Relaxed surfaces of Bi4Lu2Mg2NiCu (R3m)

Miller indices refer to the conventional cell with roughly a = 4.3 Å, c = 43.0 Å. A slab's termination, or an adsorbate's site, needn't be the most stable one. Unless it was free, the lattice is the bulk crystal's, which may come from another functional.

A (01-15) slab (12 Bi, 3 Cu, 6 Lu, 6 Mg and 3 Ni atoms), relaxed in r2SCAN+rVV10 with the first 10 atoms held:
30
Lattice="4.3991 0 0 2.1995 15.6814 0 0 0 25.2335" pbc="T T F"
Mg 2.2 13.218 11.103
Bi 4.399 11.052 11.533
Mg 2.2 8.643 11.855
Bi 4.399 6.655 12.364
Ni 4.399 13.496 12.615
Lu 2.2 4.556 12.823
Bi 4.399 2.415 13.264
Cu 4.399 9.139 13.464
Lu 2.2 0.332 13.73
Bi 2.2 13.78 14.13
Bi 2.2 12.539 7.936
Mg 4.399 14.377 7.989
Mg 4.399 10.283 8.525
Bi 2.2 8.244 8.683
Ni 2.2 14.924 9.278
Lu 4.399 6.181 9.438
Bi 2.2 3.997 9.618
Cu 2.2 10.661 10.029
Lu 4.399 1.957 10.248
Bi 4.399 15.436 10.684
Mg 4.399 11.68 14.597
Bi 2.2 9.577 15.09
Mg 4.399 6.883 15.194
Bi 2.2 5 16.092
Ni 2.2 12.011 16.12
Lu 4.399 2.874 16.201
Cu 2.2 7.507 16.522
Bi 2.2 0.896 16.877
Lu 2.2 14.494 17.124
Bi 4.399 12.256 17.556

A (01-15) slab (24 Bi, 6 Cu, 12 Lu, 12 Mg and 6 Ni atoms), relaxed in r2SCAN+rVV10 with the first 22 atoms held:
60
Lattice="8.7981 0 0 2.1995 15.6814 0 0 0 25.6903" pbc="T T F"
Mg 2.2 13.218 11.103
Mg 6.599 13.218 11.103
Bi 4.399 11.052 11.533
Bi 8.798 11.052 11.533
Mg 2.2 8.643 11.855
Mg 6.599 8.643 11.855
Bi 4.399 6.655 12.364
Bi 8.798 6.655 12.364
Ni 4.399 13.496 12.615
Ni 8.798 13.496 12.615
Lu 2.2 4.556 12.823
Lu 6.599 4.556 12.823
Bi 4.399 2.415 13.264
Bi 8.798 2.415 13.264
Cu 4.399 9.139 13.464
Cu 8.798 9.139 13.464
Lu 2.2 0.332 13.73
Lu 6.599 0.332 13.73
Bi 2.2 13.78 14.13
Bi 6.599 13.78 14.13
Mg 4.399 11.675 14.587
Mg 8.798 11.675 14.587
Bi 2.524 12.634 8.033
Bi 6.268 12.645 8.022
Mg 8.796 13.948 8.138
Mg 8.797 10.541 8.432
Mg 4.4 10.127 8.544
Bi 2.14 8.239 8.706
Bi 6.661 8.249 8.699
Ni 2.156 14.921 9.317
Ni 6.641 14.921 9.321
Lu 4.413 6.213 9.427
Lu 8.785 6.152 9.446
Bi 2.212 4.018 9.623
Bi 6.587 3.983 9.641
Cu 2.192 10.68 9.983
Cu 6.606 10.697 9.979
Lu 4.362 1.958 10.267
Lu 8.835 1.97 10.264
Bi 4.396 15.354 10.557
Bi 8.801 15.469 10.666
Bi 6.598 9.542 14.972
Bi 2.198 9.546 15.114
Mg 4.403 6.89 15.217
Mg 8.796 6.883 15.216
Ni 6.599 11.997 16.026
Bi 2.202 4.971 16.093
Bi 6.597 5.081 16.1
Ni 2.198 11.976 16.114
Lu 4.424 2.863 16.208
Lu 8.775 2.863 16.207
Cu 2.199 7.474 16.55
Cu 6.602 7.614 16.723
Bi 2.196 0.872 16.873
Bi 6.602 0.854 16.89
Lu 2.211 14.409 17.137
Lu 6.588 14.43 17.118
Bi 4.399 12.167 17.644
Bi 8.798 12.176 17.644
Mg 6.605 10.166 17.83

A (01-18) slab (16 Bi, 4 Cu, 8 Lu, 8 Mg and 4 Ni atoms), relaxed in r2SCAN+rVV10 with the first 18 atoms held:
40
Lattice="4.3991 0 0 0 17.5727 0 0 0 27.642" pbc="T T F"
Mg 2.2 10.741 12.13
Bi 0 8.692 12.235
Lu 2.2 2.223 12.32
Bi 0 4.357 12.276
Lu 2.2 6.543 12.268
Bi 0 13.167 12.292
Mg 2.2 15.374 12.3
Bi 0 17.528 12.269
Cu 0 10.908 13.805
Ni 0 15.347 13.837
Mg 0 8.539 15.239
Bi 2.2 6.49 15.343
Lu 0 0.021 15.429
Bi 2.2 2.155 15.385
Lu 0 4.341 15.377
Bi 2.2 10.964 15.401
Mg 0 13.172 15.409
Bi 2.2 15.325 15.378
Ni 0 2.216 7.968
Bi 2.2 6.616 9.017
Bi 2.2 10.96 8.954
Bi 2.2 15.291 9.119
Bi 2.2 2.129 9.159
Mg 0 13.003 9.154
Lu 0 4.5 9.282
Lu 0 8.791 9.273
Mg 0 17.375 9.272
Cu 2.2 13.087 10.728
Ni 2.2 17.511 10.724
Cu 2.2 8.705 16.968
Ni 2.2 13.156 16.953
Mg 2.2 6.105 18.132
Lu 2.2 2.028 18.356
Mg 2.2 11.019 18.434
Lu 2.2 15.417 18.419
Bi 0 8.905 18.626
Bi 0 13.173 18.559
Bi 0 17.52 18.623
Bi 0 4.13 18.714
Cu 0 6.55 19.515

A (01-12) slab (12 Bi, 3 Cu, 6 Lu, 6 Mg and 3 Ni atoms), relaxed in r2SCAN+rVV10 with the first 14 atoms held:
30
Lattice="4.3991 0 0 0 14.5616 0 0 0 27.4737" pbc="T T F"
Lu 0 4.012 11.429
Mg 2.2 10.969 11.371
Bi 0 9.16 12.341
Bi 2.2 1.939 12.351
Cu 0 11.835 12.814
Mg 0 0.005 13.298
Lu 2.2 7.232 13.289
Bi 0 5.258 14.229
Bi 2.2 12.567 14.234
Ni 2.2 0.636 14.7
Mg 0 10.305 15.123
Lu 2.2 3.348 15.18
Bi 0 1.274 16.102
Bi 2.2 8.496 16.092
Mg 0 11.333 8.212
Bi 2.2 9.636 8.351
Cu 2.2 12.396 9.178
Mg 2.2 0.866 9.639
Lu 0 7.845 9.703
Bi 2.2 5.833 10.298
Bi 0 13.384 10.324
Ni 0 1.333 10.993
Cu 2.2 11.15 16.584
Lu 0 6.532 16.922
Mg 2.2 13.823 17.057
Bi 0 11.914 17.991
Bi 2.2 4.711 18.062
Ni 0 14.533 18.393
Lu 0 2.747 18.805
Bi 2.2 0.671 19.7

A (0 1 -1 11) slab (16 Bi, 4 Cu, 8 Lu, 8 Mg and 4 Ni atoms), relaxed in r2SCAN+rVV10 with the first 16 atoms held:
40
Lattice="4.3991 0 0 2.1995 20.018 0 0 0 26.4828" pbc="T T F"
Bi 2.2 14.7 11.213
Mg 4.399 16.88 11.563
Bi 2.2 19.012 11.868
Lu 2.2 1.227 12.27
Cu 2.2 12.234 12.357
Bi 4.399 3.342 12.558
Lu 2.2 5.502 12.89
Ni 2.2 16.614 13.078
Bi 4.399 7.63 13.19
Mg 2.2 9.671 13.405
Bi 4.399 12.042 13.942
Mg 2.2 14.221 14.292
Bi 4.399 16.353 14.596
Lu 2.2 18.586 14.999
Cu 4.399 9.576 15.085
Bi 2.2 0.683 15.287
Ni 4.399 1.912 7.983
Bi 4.399 17.264 8.47
Mg 2.2 19.287 8.867
Bi 2.2 1.621 9.142
Lu 4.399 3.955 9.622
Bi 2.2 6.088 9.703
Cu 4.399 15.004 9.796
Lu 4.399 8.198 10.279
Bi 2.2 10.374 10.301
Ni 4.399 19.235 10.334
Mg 4.399 12.338 10.754
Lu 4.399 2.76 15.711
Ni 4.399 13.974 15.811
Bi 2.2 4.964 15.945
Mg 4.399 7.121 16.022
Bi 2.2 9.472 16.843
Mg 4.399 11.637 16.942
Bi 2.2 13.717 17.411
Cu 2.2 7.009 17.5
Lu 4.399 15.958 17.62
Lu 2.2 0.1 18.203
Bi 2.2 18.017 18.15
Mg 2.2 3.785 18.499
Bi 4.399 2.144 18.979
